Relaxed structures from a DFT study of these cases:
- a Si vacancy with added 2 H near the interface of Si3N4 on Si(001)
- a Si vacancy near the interface of Si3N4 on Si(001)

They can include metastable forms and reference structures, such as a clean host or a free molecule. Learned potentials proposed many of the starting structures, and made any amorphous part.

A periodic cell (H20N72Si162), relaxed in r2SCAN:
254
Lattice="11.5491 0 0 0 11.5491 0 0.5542 0.4135 28.1478" pbc="T T T"
N 6.866 3.536 0.028
Si 6.57 8.955 0.046
N 11.409 5.034 0.085
N 6.57 10.643 0.13
H 0.112 6 0.258
N 4.041 3.941 0.46
N 4.165 0.229 0.577
Si 9.723 0.466 0.79
Si 9.932 4.568 0.978
Si 9.724 8.471 0.972
Si 2.484 3.468 1.139
Si 5.642 3.808 1.208
Si 2.556 11.528 1.241
Si 2.815 7.74 1.319
Si 5.655 11.424 1.413
Si 5.209 7.847 1.542
Si 9.973 2.383 2.209
Si 2.128 5.676 2.331
Si 9.775 6.403 2.37
Si 5.883 5.821 2.497
Si 9.633 10.219 2.473
Si 5.995 1.933 2.572
Si 2.166 9.649 2.575
Si 2.271 1.821 2.702
Si 5.717 9.69 2.928
Si 8.038 2.191 3.711
Si 0.191 6.077 3.687
Si 0.206 2.177 3.777
Si 7.871 6.072 3.754
Si 0.099 9.908 3.757
Si 3.966 5.792 3.876
Si 7.826 9.873 3.942
Si 4.149 1.955 4.049
Si 3.84 9.755 4.217
Si 0.183 4.139 5.1
Si 7.928 4.109 5.103
Si 0.173 7.947 5.123
Si 0.167 0.255 5.174
Si 7.889 0.303 5.204
Si 7.852 7.908 5.221
Si 4.046 3.953 5.293
Si 3.95 7.719 5.308
Si 4.003 0.148 5.484
Si 6.021 4.066 6.548
Si 9.824 4.106 6.503
Si 9.809 7.884 6.52
Si 9.807 0.23 6.566
Si 2.061 4.066 6.552
Si 2.02 7.874 6.599
Si 5.933 7.866 6.582
Si 2.008 0.236 6.672
Si 6.014 0.22 6.667
Si 9.804 2.198 7.892
Si 5.97 5.967 7.948
Si 9.81 5.995 7.93
Si 5.977 9.787 7.947
Si 9.81 9.81 7.88
Si 2.032 2.187 7.969
Si 5.976 2.181 7.962
Si 2.051 5.965 7.951
Si 2.066 9.8 7.951
Si 4.004 2.194 9.271
Si 7.906 2.195 9.299
Si 11.673 2.204 9.323
Si 4.01 6.002 9.27
Si 7.882 5.996 9.311
Si 11.706 5.987 9.33
Si 4.022 9.817 9.272
Si 7.913 9.78 9.274
Si 11.692 9.791 9.294
Si 7.918 0.208 10.547
Si 4.018 0.223 10.561
Si 11.684 0.211 10.566
Si 3.989 4.111 10.653
Si 7.868 4.101 10.712
Si 11.694 4.11 10.724
Si 4.021 7.9 10.675
Si 7.899 7.896 10.7
Si 11.715 7.895 10.715
Si 2.066 0.251 11.873
Si 5.979 0.264 11.851
Si 9.793 11.7 11.95
Si 5.879 4.133 12.042
Si 5.946 7.947 12.046
Si 9.782 4.087 12.094
Si 2.099 4.164 12.056
Si 9.802 7.807 12.097
Si 2.114 7.957 12.079
Si 2.065 2.147 13.231
Si 5.935 2.129 13.225
Si 9.8 2.072 13.274
Si 9.8 9.783 13.334
Si 2.097 9.974 13.335
Si 5.969 9.971 13.279
Si 5.938 6.024 13.459
Si 2.114 6.054 13.52
Si 9.811 5.929 13.596
H 3.284 2.081 14.09
Si 7.826 2.011 14.529
Si 11.73 2.034 14.593
Si 4.056 10.414 14.589
Si 7.87 9.764 14.661
Si 11.713 9.799 14.691
Si 4.056 6.403 14.801
Si 7.804 5.848 14.908
Si 11.788 5.933 14.987
H 3.956 3.845 15.659
Si 4.127 8.522 15.914
Si 7.852 11.714 15.941
Si 11.653 11.723 16.011
Si 7.845 3.729 16.081
Si 11.773 3.782 16.118
Si 7.776 7.873 16.113
Si 11.843 7.99 16.224
Si 4.042 0.571 16.337
Si 3.997 2.934 16.841
H 9.609 9.786 17.145
Si 9.703 0.678 17.296
Si 9.808 3.162 17.277
Si 9.74 8.295 17.296
Si 5.921 8.517 17.446
Si 2.353 8.669 17.389
Si 6.075 11.639 17.484
Si 1.962 11.739 17.462
Si 6.24 3.06 17.724
Si 1.783 3.144 17.828
N 6.13 10.066 18.241
N 2.076 10.198 18.289
N 2.771 7.398 18.512
N 6.466 1.436 18.556
N 1.476 1.52 18.562
H 6.321 6.534 18.619
N 5.644 7.294 18.649
N 9.812 3.972 18.887
H 11.597 7.132 18.88
H 6.881 10.011 18.942
N 6.675 4.264 18.961
N 1.351 4.431 18.972
N 4.035 5.051 19.427
Si 4.182 6.783 19.368
Si 9.892 11.133 19.434
Si 1.366 7.292 19.523
N 11.104 9.871 19.469
Si 9.802 8.686 19.611
Si 8.247 4.034 19.709
Si 11.334 4.2 19.784
Si 1.218 10.107 19.822
Si 0.691 1.291 20.137
N 8.705 10.034 20.109
Si 5.38 4.245 20.184
Si 6.483 1.632 20.288
Si 2.495 4.847 20.259
N 10.585 0.796 20.368
N 1.626 8.681 20.547
H 9.97 1.575 20.581
N 5.13 2.643 20.698
N 7.852 2.607 20.686
N 0.459 2.868 20.695
N 1.77 6.291 20.797
H 4.017 10.225 20.885
N 1.553 11.477 20.865
N 9.301 7.739 20.993
N 8.406 5.04 21.109
H 6.104 8.594 21.112
N 4.174 7.144 21.156
N 10.969 5.052 21.281
Si 2.593 7.687 21.52
N 6.02 0.522 21.556
H 6.534 5.745 21.58
Si 8.344 9.185 21.607
N 5.795 5.057 21.657
Si 9.614 6.137 21.694
N 3.108 4.337 21.811
N 6.62 9.174 21.773
N 3.996 10.371 21.896
Si 8.302 3.598 22.043
Si 11.253 3.482 22.078
Si 4.89 1.759 22.167
Si 4.305 5.675 22.199
Si 2.655 11.44 22.249
Si 5.707 10.535 22.322
N 3.175 1.543 22.371
N 9.788 2.798 22.438
H 11.605 8.749 22.48
Si 2.515 3.079 22.844
H 11.035 11.558 22.807
N 11.318 7.959 23.047
N 2.427 8.056 23.108
N 0.832 3.023 23.236
N 8.977 9.529 23.231
N 9.307 6.405 23.43
N 5.447 2.016 23.822
N 7.982 3.805 23.751
Si 9.831 8.076 23.834
N 2.114 10.815 23.827
N 10.906 11.513 23.818
N 8.23 0.934 23.868
Si 9.102 2.41 23.944
N 4.237 5.93 23.904
Si 1.115 7.41 23.926
N 6.06 10.8 24.026
N 1.371 5.767 24.076
Si 9.241 11.072 24.18
H 4.453 7.904 24.253
Si 2.68 9.22 24.321
Si 6.594 0.864 24.449
N 3.098 3.514 24.376
H 0.612 5.252 24.513
Si 8.404 5.326 24.499
Si 2.84 5.189 24.735
N 4.312 8.803 24.704
Si 0.814 11.524 24.781
Si 11.985 2.726 24.855
N 7.056 6.303 24.895
Si 5.51 5.633 25.015
N 10.279 2.493 25.11
Si 4.481 2.787 25.073
N 1.413 8.408 25.326
Si 5.563 9.753 25.308
N 1.304 1.472 25.54
N 10.108 8.389 25.559
N 5.251 4.134 25.792
N 11.954 4.078 25.902
N 8.823 10.831 25.86
N 9.133 4.891 26.028
N 6.584 0.999 26.192
N 11.908 10.697 26.152
N 3.936 1.725 26.319
Si 10.318 3.722 26.269
N 6.99 8.837 26.293
Si 11.678 9.02 26.266
Si 8.831 9.219 26.358
N 2.822 5.335 26.476
Si 6.774 7.073 26.452
N 4.754 10.568 26.539
N 5.197 6.517 26.566
Si 2.317 1.714 26.942
Si 5.045 0.627 27.005
H 4.035 10.036 27.01
Si 8.014 11.937 27.031
Si 4.447 5.061 27.064
Si 1.425 4.576 27.154
H 10.286 3.272 27.658
Si 8.592 5.09 27.691
N 7.793 6.585 27.701
Si 12.01 11.07 27.827
N 9.045 1.337 27.893
N 2.064 3.183 27.935
H 2.988 8.343 28.037
N 11.616 9.239 28.035
N 2.047 11.883 28
H 7.757 2.981 28.119
H 8.385 7.317 28.083
N 8.851 9 28.068

A periodic cell (H20N72Si162, charge -1, net moment 1 μB), relaxed in r2SCAN:
254
Lattice="11.5491 0 0 0 11.5491 0 0.5542 0.4135 28.1478" pbc="T T T"
N 6.864 3.537 0.025
Si 6.568 8.955 0.044
N 11.407 5.033 0.08
N 6.568 10.643 0.126
H 0.118 5.995 0.263
N 4.04 3.94 0.457
N 4.164 0.229 0.574
Si 9.72 0.465 0.79
Si 9.931 4.568 0.976
Si 9.722 8.471 0.971
Si 2.483 3.47 1.138
Si 5.641 3.809 1.208
Si 2.555 11.529 1.239
Si 2.816 7.744 1.32
Si 5.654 11.425 1.412
Si 5.21 7.849 1.543
Si 9.972 2.383 2.209
Si 2.129 5.681 2.331
Si 9.774 6.403 2.369
Si 5.883 5.822 2.497
Si 9.633 10.219 2.472
Si 5.994 1.935 2.571
Si 2.167 9.653 2.576
Si 2.271 1.823 2.7
Si 5.718 9.693 2.928
Si 8.036 2.193 3.712
Si 0.192 6.081 3.687
Si 0.206 2.18 3.777
Si 7.871 6.073 3.755
Si 0.1 9.912 3.759
Si 3.966 5.795 3.878
Si 7.827 9.876 3.944
Si 4.148 1.958 4.05
Si 3.842 9.759 4.219
Si 0.184 4.142 5.1
Si 7.928 4.111 5.106
Si 0.172 7.951 5.125
Si 0.166 0.261 5.177
Si 7.89 0.306 5.207
Si 7.851 7.909 5.222
Si 4.046 3.957 5.296
Si 3.95 7.723 5.312
Si 4.004 0.152 5.487
Si 9.827 4.109 6.504
Si 9.809 7.887 6.522
Si 9.807 0.235 6.572
Si 2.061 4.07 6.557
Si 6.02 4.07 6.552
Si 2.019 7.877 6.602
Si 5.934 7.868 6.587
Si 2.009 0.24 6.675
Si 6.014 0.224 6.671
Si 9.805 2.205 7.9
Si 9.81 5.997 7.931
Si 9.806 9.813 7.882
Si 2.032 2.192 7.975
Si 5.976 2.186 7.969
Si 2.051 5.97 7.958
Si 5.97 5.969 7.955
Si 2.063 9.805 7.954
Si 5.978 9.792 7.952
Si 4.004 2.202 9.279
Si 7.906 2.207 9.308
Si 11.675 2.211 9.334
Si 4.009 6.007 9.28
Si 7.887 5.999 9.313
Si 11.706 5.991 9.336
Si 4.02 9.816 9.276
Si 7.913 9.782 9.284
Si 11.686 9.789 9.295
Si 4.011 0.225 10.562
Si 7.913 0.216 10.551
Si 11.677 0.21 10.566
Si 3.99 4.116 10.667
Si 7.864 4.115 10.726
Si 11.706 4.119 10.74
Si 4.017 7.908 10.686
Si 7.885 7.898 10.709
Si 11.72 7.901 10.721
Si 2.058 0.241 11.873
Si 5.973 0.257 11.854
Si 9.792 11.701 11.954
Si 9.787 4.094 12.099
Si 2.108 4.192 12.085
Si 5.884 4.18 12.058
Si 9.797 7.808 12.093
Si 2.108 7.935 12.095
Si 5.938 7.926 12.065
Si 2.072 2.147 13.218
Si 5.978 2.151 13.194
Si 9.812 2.075 13.282
Si 9.796 9.78 13.336
Si 2.1 9.966 13.336
Si 5.955 9.966 13.283
Si 5.839 6.058 13.524
Si 9.805 5.935 13.6
Si 2.191 6.075 13.568
H 3.304 2.06 14.054
Si 7.843 2.011 14.538
Si 11.746 2.028 14.596
Si 4.051 10.393 14.612
Si 7.861 9.757 14.659
Si 11.713 9.791 14.693
Si 7.776 5.856 14.883
Si 11.805 5.936 14.959
Si 4.038 6.217 15.074
H 3.993 3.68 15.562
Si 4.122 8.486 15.887
Si 7.842 11.706 15.942
Si 11.656 11.714 16.015
Si 7.844 3.741 16.076
Si 11.776 3.791 16.108
Si 7.763 7.866 16.115
Si 11.849 7.978 16.225
Si 4.033 0.521 16.366
Si 4.011 2.871 16.805
H 9.608 9.78 17.154
Si 9.698 0.677 17.287
Si 9.81 3.162 17.264
Si 9.736 8.286 17.284
Si 5.899 8.513 17.438
Si 2.37 8.667 17.385
Si 6.07 11.618 17.493
Si 1.963 11.72 17.468
Si 6.238 3.047 17.708
Si 1.792 3.141 17.805
N 6.139 10.05 18.255
N 2.07 10.185 18.306
N 2.771 7.402 18.526
N 6.469 1.425 18.556
N 1.484 1.519 18.559
H 6.305 6.519 18.59
N 5.646 7.293 18.658
N 9.813 3.966 18.884
H 11.593 7.127 18.884
H 6.906 9.988 18.938
N 6.674 4.253 18.955
N 1.357 4.422 18.966
N 4.035 5.046 19.431
Si 4.181 6.779 19.361
Si 9.889 11.132 19.424
Si 1.363 7.29 19.522
N 11.097 9.868 19.476
Si 9.797 8.682 19.6
Si 8.246 4.028 19.699
Si 11.338 4.195 19.774
Si 1.211 10.097 19.826
Si 0.693 1.289 20.127
N 8.701 10.033 20.106
Si 5.382 4.24 20.175
Si 6.483 1.628 20.282
Si 2.496 4.841 20.251
N 10.585 0.794 20.361
H 9.971 1.579 20.555
N 1.609 8.674 20.563
N 5.129 2.64 20.696
N 7.851 2.602 20.685
N 0.458 2.864 20.692
N 1.767 6.282 20.795
H 4.009 10.206 20.887
N 1.547 11.473 20.868
N 9.301 7.739 20.992
N 8.404 5.037 21.101
H 6.116 8.612 21.081
N 4.171 7.137 21.158
N 10.967 5.048 21.275
Si 2.588 7.676 21.519
N 6.02 0.52 21.556
H 6.529 5.744 21.57
Si 8.345 9.185 21.599
N 5.796 5.05 21.655
Si 9.612 6.134 21.685
N 3.106 4.333 21.811
N 6.62 9.171 21.77
N 3.995 10.368 21.896
Si 8.3 3.597 22.036
Si 11.251 3.481 22.07
Si 4.889 1.756 22.162
Si 4.305 5.67 22.191
Si 2.652 11.437 22.243
Si 5.706 10.532 22.316
N 3.174 1.539 22.372
N 9.787 2.8 22.437
H 11.605 8.724 22.451
Si 2.513 3.076 22.839
H 11.034 11.557 22.802
N 11.318 7.958 23.049
N 2.429 8.049 23.11
N 0.83 3.022 23.233
N 8.975 9.528 23.229
N 9.304 6.403 23.425
N 7.979 3.804 23.748
N 5.446 2.014 23.82
Si 9.829 8.075 23.827
N 2.113 10.812 23.826
N 10.905 11.513 23.814
N 8.229 0.933 23.866
Si 9.1 2.41 23.939
N 4.237 5.925 23.9
Si 1.115 7.409 23.925
N 6.059 10.798 24.022
N 1.369 5.766 24.077
H 4.454 7.904 24.246
Si 9.24 11.07 24.176
Si 2.679 9.218 24.317
Si 6.592 0.861 24.444
N 3.095 3.51 24.375
H 0.61 5.249 24.51
Si 8.403 5.324 24.492
Si 2.84 5.186 24.73
N 4.311 8.8 24.705
Si 0.813 11.522 24.776
Si 11.982 2.724 24.851
N 7.055 6.3 24.893
Si 5.508 5.63 25.011
N 10.276 2.49 25.107
Si 4.479 2.784 25.068
N 1.412 8.406 25.326
Si 5.562 9.751 25.304
N 1.302 1.471 25.538
N 10.106 8.387 25.555
N 5.25 4.131 25.79
N 11.953 4.075 25.9
N 8.822 10.829 25.856
N 9.131 4.89 26.024
N 11.905 10.697 26.149
N 6.583 0.998 26.188
N 3.935 1.722 26.315
Si 10.316 3.72 26.265
N 6.989 8.835 26.289
Si 11.675 9.02 26.263
Si 6.772 7.071 26.448
Si 8.829 9.218 26.354
N 2.821 5.332 26.472
N 4.754 10.566 26.536
N 5.197 6.514 26.563
Si 2.316 1.712 26.939
Si 5.044 0.625 27.002
H 4.034 10.034 27.007
Si 8.013 11.936 27.028
Si 4.446 5.059 27.061
Si 1.425 4.575 27.15
H 10.283 3.271 27.655
Si 8.592 5.089 27.688
N 7.792 6.584 27.696
Si 12.008 11.07 27.824
N 9.043 1.335 27.89
N 2.064 3.182 27.931
H 2.991 8.349 28.037
N 11.613 9.239 28.031
N 2.047 11.882 27.997
H 7.755 2.982 28.118
H 8.383 7.317 28.081
N 8.849 9 28.065

A periodic cell (H20N72Si162, charge -2), relaxed in r2SCAN:
254
Lattice="11.5491 0 0 0 11.5491 0 0.5542 0.4135 28.1478" pbc="T T T"
N 6.866 3.536 0.023
Si 6.57 8.952 0.041
N 11.407 5.034 0.075
N 6.57 10.64 0.124
H 0.124 5.992 0.267
N 4.042 3.938 0.452
N 4.166 0.229 0.571
Si 9.721 0.463 0.79
Si 9.932 4.568 0.975
Si 9.724 8.469 0.968
Si 2.484 3.471 1.135
Si 5.643 3.808 1.205
Si 2.557 11.529 1.237
Si 2.82 7.743 1.32
Si 5.655 11.424 1.41
Si 5.213 7.848 1.543
Si 9.973 2.382 2.209
Si 2.132 5.679 2.33
Si 9.777 6.401 2.369
Si 5.885 5.821 2.498
Si 9.635 10.216 2.471
Si 5.995 1.934 2.572
Si 2.171 9.654 2.575
Si 2.272 1.823 2.697
Si 5.72 9.692 2.927
Si 8.038 2.191 3.715
Si 0.197 6.081 3.687
Si 0.207 2.179 3.779
Si 7.873 6.071 3.757
Si 0.105 9.911 3.758
Si 3.968 5.795 3.88
Si 7.829 9.874 3.945
Si 4.148 1.957 4.051
Si 3.845 9.758 4.22
Si 0.188 4.142 5.102
Si 7.931 4.11 5.11
Si 0.179 7.95 5.126
Si 0.169 0.257 5.181
Si 7.893 0.303 5.212
Si 7.854 7.908 5.225
Si 4.049 3.956 5.298
Si 3.954 7.723 5.316
Si 4.007 0.151 5.49
Si 9.831 4.107 6.507
Si 9.817 7.884 6.521
Si 9.81 0.228 6.578
Si 2.065 4.068 6.562
Si 6.023 4.067 6.559
Si 2.025 7.877 6.61
Si 5.938 7.868 6.592
Si 2.012 0.239 6.68
Si 6.016 0.224 6.678
Si 9.806 2.202 7.9
Si 9.813 5.999 7.932
Si 9.806 9.803 7.89
Si 2.04 2.191 7.981
Si 5.98 2.185 7.979
Si 2.059 5.968 7.966
Si 5.975 5.969 7.96
Si 2.071 9.805 7.965
Si 5.981 9.791 7.96
Si 4.008 2.197 9.293
Si 7.916 2.201 9.313
Si 11.678 2.205 9.332
Si 4.018 5.996 9.293
Si 7.892 5.99 9.319
Si 11.709 5.986 9.341
Si 4.028 9.832 9.292
Si 7.915 9.788 9.295
Si 11.69 9.79 9.303
Si 4.047 0.234 10.597
Si 7.896 0.216 10.566
Si 11.681 0.21 10.574
Si 4.023 4.108 10.688
Si 7.859 4.111 10.731
Si 11.706 4.111 10.742
Si 4.025 7.909 10.684
Si 7.888 7.894 10.711
Si 11.716 7.897 10.729
Si 2.066 0.256 11.873
Si 5.998 0.366 11.911
Si 9.789 11.711 11.95
Si 5.914 4.056 12.09
Si 9.786 4.077 12.099
Si 2.115 4.153 12.074
Si 9.794 7.806 12.11
Si 2.112 7.962 12.091
Si 5.944 7.954 12.068
Si 2.044 2.136 13.254
Si 9.763 2.068 13.303
Si 9.79 9.79 13.334
Si 2.109 9.991 13.346
Si 5.955 10.013 13.266
Si 5.69 2.135 13.425
Si 5.926 6.017 13.454
Si 2.104 6.059 13.522
Si 9.798 5.917 13.607
H 3.272 2.086 14.098
Si 7.757 2.016 14.474
Si 11.701 2.026 14.59
Si 4.059 10.512 14.61
Si 7.851 9.778 14.656
Si 11.71 9.805 14.686
Si 4.042 6.447 14.835
Si 7.783 5.826 14.919
Si 11.781 5.911 14.993
Si 4.123 8.607 15.897
Si 7.827 11.737 15.929
H 4.044 5.497 15.989
Si 11.653 11.718 16.02
Si 7.818 3.687 16.081
Si 11.795 3.759 16.134
Si 7.766 7.873 16.097
Si 11.841 7.986 16.213
Si 4.02 0.635 16.405
Si 4.007 3.018 16.591
Si 9.802 3.158 17.249
H 9.605 9.784 17.154
Si 9.687 0.68 17.279
Si 9.731 8.29 17.279
Si 5.913 8.524 17.433
Si 2.354 8.681 17.385
Si 6.058 11.629 17.487
Si 1.966 11.735 17.471
Si 6.159 3.03 17.69
Si 1.868 3.121 17.807
N 6.129 10.053 18.256
N 2.067 10.188 18.308
N 2.768 7.401 18.509
N 6.483 1.406 18.567
N 1.45 1.503 18.568
H 6.291 6.504 18.557
N 5.637 7.282 18.626
N 9.805 3.96 18.878
N 6.661 4.245 18.943
H 11.591 7.126 18.878
H 6.894 10 18.94
N 1.358 4.416 18.963
N 4.032 5.053 19.43
Si 4.179 6.78 19.352
Si 9.878 11.137 19.417
Si 1.362 7.287 19.513
N 11.09 9.87 19.476
Si 9.794 8.684 19.594
Si 8.233 4.02 19.682
Si 11.336 4.186 19.756
Si 1.205 10.1 19.821
Si 0.67 1.281 20.123
N 8.693 10.027 20.101
Si 5.378 4.233 20.159
Si 2.491 4.84 20.239
Si 6.483 1.622 20.274
N 10.564 0.78 20.389
H 9.951 1.569 20.571
N 1.607 8.673 20.554
N 5.131 2.637 20.701
N 7.846 2.602 20.687
N 0.445 2.858 20.688
N 1.77 6.285 20.79
H 4.005 10.204 20.888
N 1.533 11.468 20.877
N 9.3 7.739 20.991
N 8.397 5.038 21.09
H 6.105 8.601 21.098
N 4.174 7.145 21.151
N 10.965 5.049 21.265
Si 2.589 7.679 21.509
N 6.021 0.519 21.564
N 5.791 5.046 21.645
H 6.525 5.739 21.555
Si 8.34 9.183 21.592
Si 9.607 6.128 21.671
N 3.099 4.334 21.805
N 6.615 9.168 21.775
N 3.991 10.368 21.896
Si 8.292 3.601 22.026
Si 11.247 3.485 22.06
Si 4.889 1.756 22.158
Si 4.303 5.668 22.177
Si 2.646 11.438 22.236
Si 5.703 10.534 22.314
N 3.173 1.538 22.374
N 9.782 2.811 22.438
H 11.602 8.711 22.424
Si 2.509 3.077 22.83
H 11.031 11.561 22.798
N 11.319 7.964 23.047
N 2.429 8.052 23.103
N 0.826 3.026 23.228
N 8.971 9.53 23.225
N 9.303 6.403 23.417
N 7.971 3.807 23.744
N 5.443 2.013 23.821
Si 9.827 8.075 23.817
N 2.113 10.813 23.827
N 10.903 11.514 23.811
N 8.227 0.935 23.867
Si 9.095 2.415 23.934
N 4.236 5.924 23.892
Si 1.115 7.411 23.918
N 6.057 10.797 24.023
N 1.368 5.769 24.074
H 4.452 7.904 24.244
Si 9.238 11.071 24.171
Si 2.678 9.219 24.311
Si 6.59 0.862 24.441
N 3.091 3.509 24.369
H 0.607 5.25 24.5
Si 8.402 5.326 24.484
Si 2.84 5.185 24.721
N 4.309 8.799 24.705
Si 11.979 2.725 24.843
Si 0.811 11.522 24.772
N 7.053 6.301 24.89
Si 5.506 5.629 25.002
N 10.272 2.492 25.103
Si 4.476 2.784 25.063
N 1.413 8.406 25.322
Si 5.559 9.752 25.302
N 1.297 1.472 25.535
N 10.106 8.386 25.549
N 5.247 4.131 25.784
N 11.951 4.074 25.897
N 8.822 10.828 25.854
N 9.13 4.892 26.02
N 11.903 10.696 26.145
N 6.583 0.997 26.188
N 3.933 1.722 26.313
Si 10.314 3.721 26.26
N 6.988 8.834 26.288
Si 11.675 9.019 26.257
Si 8.83 9.216 26.349
Si 6.771 7.07 26.443
N 2.82 5.331 26.466
N 4.753 10.565 26.536
N 5.195 6.514 26.557
Si 2.313 1.712 26.935
Si 5.044 0.626 26.999
H 4.033 10.034 27.007
Si 8.013 11.933 27.025
Si 1.424 4.574 27.145
Si 4.446 5.058 27.055
H 10.278 3.272 27.649
Si 8.593 5.089 27.684
N 7.79 6.582 27.693
Si 12.008 11.069 27.82
N 9.044 1.332 27.889
N 2.064 3.182 27.928
H 2.996 8.349 28.036
N 11.614 9.237 28.027
N 2.047 11.881 27.994
H 7.758 2.981 28.116
H 8.38 7.315 28.077
N 8.851 8.997 28.061
